Relaxed crystal structures

MnAlSi2 (Cmmm), relaxed in r2SCAN:
{"group": "Cmmm", "cell": {"a": 4.15, "b": 10.82, "c": 2.624}, "sites": [["Mn", "2a", 0, 0, 0], ["Al", "2c", 0.5, 0, 0.5], ["Si", "4j", 0, 0.1843, 0.5]]}

MnAlSi2 (Pnma), relaxed in r2SCAN:
{"group": "Pnma", "cell": {"a": 5.94, "b": 7.426, "c": 4.782}, "sites": [["Mn", "4c", 0.8704, 0.25, 0.8799], ["Al", "4c", -0.0075, 0.25, 0.3812], ["Si", "8d", 0.1814, 0.0334, 0.8907]]}

MnAlSi2 (Cmcm), relaxed in r2SCAN:
{"group": "Cmcm", "cell": {"a": 3.688, "b": 35.369, "c": 3.775}, "sites": [["Si", "4c", 0, 0.0196, 0.25], ["Si", "4c", 0, 0.5615, 0.25], ["Al", "4c", 0, 0.389, 0.25], ["Si", "4c", 0, 0.1221, 0.25], ["Mn", "4c", 0, 0.8347, 0.25], ["Mn", "4c", 0, 0.6683, 0.25], ["Si", "4c", 0, 0.289, 0.25], ["Al", "4c", 0, 0.2188, 0.25]]}

MnAlSi2 (Cmcm), relaxed in r2SCAN:
{"group": "Cmcm", "cell": {"a": 3.706, "b": 36.112, "c": 3.746}, "sites": [["Si", "4c", 0, 0.0186, 0.25], ["Al", "4c", 0, 0.5658, 0.25], ["Si", "4c", 0, 0.3828, 0.25], ["Si", "4c", 0, 0.1203, 0.25], ["Mn", "4c", 0, 0.8339, 0.25], ["Mn", "4c", 0, 0.6685, 0.25], ["Si", "4c", 0, 0.2877, 0.25], ["Al", "4c", 0, 0.2193, 0.25]]}

MnAlSi2 (Cmcm), relaxed in r2SCAN:
{"group": "Cmcm", "cell": {"a": 3.765, "b": 34.864, "c": 3.718}, "sites": [["Si", "4c", 0, 0.0203, 0.25], ["Si", "4c", 0, 0.5628, 0.25], ["Si", "4c", 0, 0.3844, 0.25], ["Al", "4c", 0, 0.1145, 0.25], ["Mn", "4c", 0, 0.8362, 0.25], ["Mn", "4c", 0, 0.6669, 0.25], ["Al", "4c", 0, 0.2816, 0.25], ["Si", "4c", 0, 0.2106, 0.25]]}

MnAlSi2 (C2/m), relaxed in r2SCAN:
{"group": "C2/m", "cell": {"a": 36.673, "b": 3.768, "c": 7.448, "beta": 90.71}, "sites": [["Si", "4i", 0.0226, 0, 0.112], ["Si", "4i", 0.0155, 0, 0.6382], ["Si", "4i", 0.5555, 0, 0.0273], ["Si", "4i", 0.5518, 0, 0.7047], ["Al", "4i", 0.6193, 0, 0.1197], ["Al", "4i", 0.6167, 0, 0.6141], ["Si", "4i", 0.129, 0, 0.8688], ["Si", "4i", 0.1269, 0, 0.368], ["Mn", "4i", 0.1708, 0, 0.1227], ["Mn", "4i", 0.1704, 0, 0.6185], ["Mn", "4i", 0.6707, 0, 0.8693], ["Mn", "4i", 0.6703, 0, 0.3714], ["Si", "4i", 0.7126, 0, 0.1233], ["Si", "4i", 0.7125, 0, 0.6226], ["Al", "4i", 0.2194, 0, 0.8729], ["Al", "4i", 0.2196, 0, 0.3738]]}

MnAlSi2 (P42/mnm), relaxed in r2SCAN:
{"group": "P4_2/mnm", "cell": {"a": 6.21, "c": 5.767}, "sites": [["Mn", "4f", 0.3459, 0.3459, 0], ["Al", "4c", 0, 0.5, 0], ["Si", "8j", 0.1361, 0.1361, 0.2364]]}

MnAlSi2 (P21/m), relaxed in r2SCAN:
{"group": "P2_1/m", "cell": {"a": 3.736, "b": 3.77, "c": 17.532, "beta": 91.21}, "sites": [["Si", "2e", 0.0154, 0.25, 0.0398], ["Si", "2e", 0.5199, 0.25, 0.1218], ["Al", "2e", 0.7017, 0.75, 0.2207], ["Si", "2e", 0.2212, 0.25, 0.2439], ["Mn", "2e", 0.2291, 0.75, 0.3308], ["Mn", "2e", 0.7273, 0.25, 0.3338], ["Si", "2e", 0.7371, 0.75, 0.4218], ["Al", "2e", 0.2351, 0.25, 0.4372]]}

MnAlSi2 (P21/m), relaxed in r2SCAN:
{"group": "P2_1/m", "cell": {"a": 3.785, "b": 3.794, "c": 86.153, "beta": 90.15}, "sites": [["Si", "2e", 0.0004, 0.25, 0.008], ["Si", "2e", 0.5013, 0.25, 0.024], ["Si", "2e", 0.5021, 0.75, 0.0399], ["Si", "2e", 0.003, 0.75, 0.0559], ["Si", "2e", 0.0037, 0.25, 0.0719], ["Si", "2e", 0.5045, 0.25, 0.0879], ["Si", "2e", 0.5055, 0.75, 0.1039], ["Si", "2e", 0.006, 0.75, 0.1199], ["Si", "2e", 0.0209, 0.25, 0.1359], ["Si", "2e", 0.5198, 0.25, 0.1524], ["Al", "2e", 0.7036, 0.75, 0.1725], ["Si", "2e", 0.2245, 0.25, 0.1772], ["Mn", "2e", 0.226, 0.75, 0.1948], ["Mn", "2e", 0.7229, 0.25, 0.1954], ["Si", "2e", 0.7259, 0.75, 0.2133], ["Al", "2e", 0.2221, 0.25, 0.2163], ["Al", "2e", 0.7356, 0.75, 0.2419], ["Si", "2e", 0.235, 0.25, 0.245], ["Mn", "2e", 0.2359, 0.75, 0.263], ["Mn", "2e", 0.7359, 0.25, 0.263], ["Si", "2e", 0.7368, 0.75, 0.281], ["Al", "2e", 0.2372, 0.25, 0.284], ["Al", "2e", 0.7379, 0.75, 0.3097], ["Si", "2e", 0.2381, 0.25, 0.3127], ["Mn", "2e", 0.2391, 0.75, 0.3307], ["Mn", "2e", 0.7391, 0.25, 0.3307], ["Si", "2e", 0.7401, 0.75, 0.3487], ["Al", "2e", 0.2403, 0.25, 0.3517], ["Al", "2e", 0.7418, 0.75, 0.3774], ["Si", "2e", 0.242, 0.25, 0.3804], ["Mn", "2e", 0.243, 0.75, 0.3984], ["Mn", "2e", 0.7431, 0.25, 0.3984], ["Si", "2e", 0.7441, 0.75, 0.4164], ["Al", "2e", 0.2443, 0.25, 0.4194], ["Al", "2e", 0.7463, 0.75, 0.4451], ["Si", "2e", 0.2465, 0.25, 0.4481], ["Mn", "2e", 0.2476, 0.75, 0.4661], ["Mn", "2e", 0.7476, 0.25, 0.4661], ["Si", "2e", 0.7487, 0.75, 0.4842], ["Al", "2e", 0.2489, 0.25, 0.4872]]}

MnAlSi2 (Cmc21), relaxed in r2SCAN:
{"group": "Cmc2_1", "cell": {"a": 2.963, "b": 8.487, "c": 8.324}, "sites": [["Mn", "4a", 0, 0.7333, 0.255], ["Si", "4a", 0, 0.449, 0.263], ["Al", "4a", 0, 0.125, 0.0457], ["Si", "4a", 0, 0.1495, 0.4583]]}

Mn4Si7 (P-4c2), no spin, relaxed in r2SCAN:
{"group": "P-4c2", "cell": {"a": 5.471, "c": 17.767}, "sites": [["Mn", "2c", 0, 0, 0], ["Mn", "4i", 0, 0.5, 0.0516], ["Mn", "4h", 0.5, 0.5, 0.133], ["Mn", "4i", 0, 0.5, 0.1997], ["Mn", "2a", 0, 0, 0.25], ["Si", "8j", 0.1693, 0.1819, 0.1171], ["Si", "8j", 0.3184, 0.8334, 0.1839], ["Si", "4e", 0.3328, 0.3328, 0.25], ["Si", "8j", 0.2397, 0.3337, 0.9613]]}

MnAlSi2 (Cmcm), relaxed in r2SCAN:
{"group": "Cmcm", "cell": {"a": 2.928, "b": 23.178, "c": 3.022}, "sites": [["Si", "4c", 0, 0.0443, 0.25], ["Si", "4c", 0, 0.3936, 0.25], ["Mn", "4c", 0, 0.1547, 0.25], ["Al", "4c", 0, 0.2854, 0.25]]}

MnAlSi (P4/nmm), no spin, relaxed in r2SCAN:
{"group": "P4/nmm", "origin": 2, "cell": {"a": 2.996, "c": 7.97}, "sites": [["Mn", "2c", 0.25, 0.25, 0.2762], ["Al", "2c", 0.25, 0.25, 0.8989], ["Si", "2c", 0.25, 0.25, 0.5849]]}

MnAlSi2 (Pmma), relaxed in r2SCAN:
{"group": "Pmma", "cell": {"a": 4.149, "b": 4.251, "c": 12.863}, "sites": [["Si", "2e", 0.25, 0, 0.0471], ["Si", "2f", 0.25, 0.5, 0.1352], ["Al", "2e", 0.25, 0, 0.2534], ["Al", "2f", 0.25, 0.5, 0.7546], ["Mn", "2f", 0.25, 0.5, 0.3588], ["Mn", "2e", 0.25, 0, 0.6356], ["Si", "2e", 0.25, 0, 0.448], ["Si", "2f", 0.25, 0.5, 0.5553]]}

MnAlSi2 (P21/c), relaxed in r2SCAN:
{"group": "P2_1/c", "cell": {"a": 5.434, "b": 6.306, "c": 8.343, "beta": 130.41}, "sites": [["Mn", "4e", 0.1607, 0.1619, 0.1582], ["Al", "4e", 0.2249, 0.0089, 0.476], ["Si", "4e", 0.2169, 0.1008, 0.8978], ["Si", "4e", 0.3711, 0.6534, 0.6529]]}
